Relaxed surfaces of HfMoSi (Pnma)

Miller indices refer to the conventional cell with roughly a = 6.7 Å, b = 3.5 Å, c = 8.0 Å. A slab's termination, or an adsorbate's site, needn't be the most stable one. Unless it was free, the lattice is the bulk crystal's, which may come from another functional.

A (101) slab (8 Hf, 8 Mo and 8 Si atoms), relaxed in r2SCAN:
24
Lattice="3.4863 0 0 0 10.7147 0 0 0 24.3061" pbc="T T F"
Si 0.872 0.631 7.471
Hf 2.615 2.669 7.709
Hf 0.872 8.491 8.099
Mo 2.615 6.098 8.569
Si 0.872 4.313 8.885
Mo 2.615 10.581 9.126
Mo 0.872 1.897 9.891
Si 2.615 8.195 10.113
Mo 0.872 6.432 10.495
Hf 2.615 3.974 11.036
Si 2.615 1.1 11.513
Hf 0.872 9.711 11.483
Si 0.872 5.136 12.793
Hf 2.615 7.239 12.823
Hf 0.872 2.262 13.27
Mo 2.615 10.518 13.811
Si 0.872 8.755 14.193
Mo 2.615 4.339 14.415
Mo 0.872 6.369 15.18
Si 2.615 1.923 15.421
Mo 0.872 0.138 15.737
Hf 2.615 8.46 16.208
Hf 0.872 3.567 16.597
Si 2.615 5.605 16.835

A (210) slab (20 Hf, 20 Mo and 20 Si atoms), relaxed in r2SCAN:
60
Lattice="8.174 0 0 0 9.8289 0 0 0 26.1208" pbc="T T F"
Si 7.144 2.959 7.443
Si 5.117 7.874 7.443
Hf 6.711 0.282 7.886
Hf 5.55 5.196 7.886
Mo 4.66 2.364 8.251
Mo 0.425 4.889 8.289
Mo 7.601 7.279 8.251
Mo 3.662 9.803 8.289
Si 2.945 4.212 8.513
Si 1.142 9.126 8.513
Hf 1.337 2.014 8.59
Hf 2.75 6.928 8.59
Si 5.234 0.595 10.055
Si 7.027 5.509 10.055
Hf 6.812 2.816 10.197
Hf 5.449 7.73 10.197
Mo 7.706 0.013 10.55
Mo 4.555 4.928 10.55
Mo 3.589 2.423 10.602
Mo 0.498 7.338 10.602
Hf 1.382 4.511 10.95
Hf 2.705 9.425 10.95
Si 1.119 1.81 11.245
Si 2.968 6.724 11.245
Si 5.203 3.104 12.427
Si 7.058 8.019 12.427
Hf 5.456 0.4 12.689
Hf 6.805 5.314 12.689
Mo 7.665 2.5 13.018
Mo 4.596 7.415 13.018
Mo 3.578 4.887 13.103
Mo 0.509 9.802 13.103
Hf 2.718 2.073 13.432
Hf 1.369 6.988 13.432
Si 1.116 4.283 13.694
Si 2.971 9.198 13.694
Si 7.055 0.663 14.875
Si 5.206 5.578 14.875
Hf 5.469 2.877 15.171
Hf 6.792 7.791 15.171
Mo 4.585 0.05 15.519
Mo 7.676 4.964 15.519
Mo 0.468 2.46 15.571
Mo 3.619 7.374 15.571
Hf 2.725 4.572 15.924
Hf 1.362 9.486 15.924
Si 2.94 1.878 16.065
Si 1.147 6.793 16.065
Hf 6.837 0.46 17.531
Hf 5.424 5.374 17.531
Si 7.032 3.176 17.608
Si 5.229 8.09 17.608
Mo 4.512 2.499 17.832
Mo 7.749 7.413 17.832
Mo 3.514 0.109 17.87
Mo 0.573 5.023 17.87
Hf 1.463 2.191 18.235
Hf 2.624 7.106 18.235
Si 3.057 4.428 18.678
Si 1.03 9.343 18.678

A (112) slab (20 Hf, 20 Mo and 20 Si atoms), relaxed in r2SCAN:
60
Lattice="7.7553 0 0 3.1345 10.2765 0 0 0 26.2327" pbc="T T F"
Si 7.421 8.999 7.44
Si 2.891 6.516 7.55
Mo 5.825 0.611 7.724
Hf 4.863 8.306 7.935
Hf 7.754 3.09 8.189
Mo 2.701 4.114 8.285
Mo 5.111 5.384 8.306
Hf 7.939 6.376 8.323
Si 5.036 2.897 8.428
Si 0.437 0.418 8.569
Hf 3.064 1.039 8.554
Mo 9.754 8.673 8.823
Si 5.916 7.068 10.009
Mo 7.355 9.121 10.021
Si 8.978 4.655 10.142
Hf 3.277 6.472 10.311
Hf 6.112 1.175 10.442
Mo 1.125 2.19 10.6
Mo 3.587 3.444 10.626
Hf 6.326 4.466 10.727
Hf 4.551 9.471 10.929
Si 3.474 1.017 11.205
Mo 8.223 6.838 11.28
Si 9.685 8.876 11.307
Si 4.328 5.177 12.453
Mo 5.789 7.215 12.488
Si 7.432 2.753 12.567
Hf 1.684 4.599 12.814
Hf 7.668 9.58 13.014
Mo 7.326 0.315 13.099
Mo 1.997 1.573 13.133
Hf 4.789 2.584 13.219
Hf 3.018 7.564 13.419
Mo 6.668 4.949 13.745
Si 5.025 9.411 13.666
Si 8.129 6.987 13.78
Si 2.772 3.288 14.926
Si 5.849 0.87 15.027
Mo 4.234 5.326 14.952
Hf 7.906 2.693 15.303
Hf 6.131 7.698 15.506
Mo 8.87 8.72 15.607
Mo 3.577 9.974 15.633
Hf 3.211 0.712 15.79
Hf 9.18 5.692 15.922
Si 3.478 7.509 16.091
Mo 5.102 3.043 16.212
Si 6.541 5.096 16.224
Mo 2.703 3.491 17.41
Hf 6.259 0.849 17.679
Si 1.131 1.47 17.664
Si 7.421 9.267 17.805
Hf 4.518 5.788 17.91
Mo 7.346 6.78 17.927
Mo 9.756 8.05 17.947
Hf 4.703 9.074 18.044
Hf 7.594 3.858 18.298
Mo 3.498 1.276 18.509
Si 1.811 5.648 18.682
Si 5.036 3.165 18.792

A (110) slab (16 Hf, 16 Mo and 16 Si atoms), relaxed in r2SCAN:
48
Lattice="7.7553 0 0 0 8.174 0 0 0 27.1828" pbc="T T F"
Hf 3.172 5.464 7.727
Mo 3.475 0.509 7.977
Si 0.508 5.153 8.019
Si 4.437 2.953 8.063
Mo 1.329 7.619 8.6
Hf 1.799 2.767 8.839
Hf 6.186 6.74 9.067
Mo 6.623 3.654 9.29
Si 7.413 1.158 9.471
Si 3.584 7.044 9.776
Mo 4.24 4.574 10.108
Hf 4.773 1.366 10.316
Hf 1.487 5.456 10.621
Mo 1.993 0.495 10.889
Si 6.593 5.207 11.232
Si 2.755 2.963 11.319
Mo 7.318 7.704 11.553
Hf 0.096 2.705 11.827
Hf 4.561 6.81 12.213
Mo 5.093 3.595 12.467
Si 5.851 1.129 12.801
Si 1.903 7.058 12.819
Mo 2.668 4.604 13.198
Hf 3.218 1.362 13.477
Hf 7.631 5.449 13.706
Mo 0.426 0.517 13.985
Si 1.191 2.971 14.364
Si 4.998 5.216 14.382
Mo 5.756 7.682 14.716
Hf 6.289 2.723 14.97
Hf 2.998 6.792 15.356
Mo 3.532 3.617 15.63
Si 0.339 7.05 15.864
Si 4.256 1.12 15.951
Mo 1.101 4.582 16.294
Hf 1.607 1.369 16.561
Hf 6.076 5.453 16.867
Mo 6.609 0.487 17.075
Si 7.266 2.957 17.407
Si 3.437 5.245 17.712
Mo 4.226 7.741 17.893
Hf 4.663 2.653 18.116
Hf 1.295 6.854 18.344
Mo 1.765 3.532 18.583
Si 6.412 7.04 19.12
Si 2.586 1.066 19.164
Mo 7.375 4.596 19.206
Hf 7.678 1.377 19.456
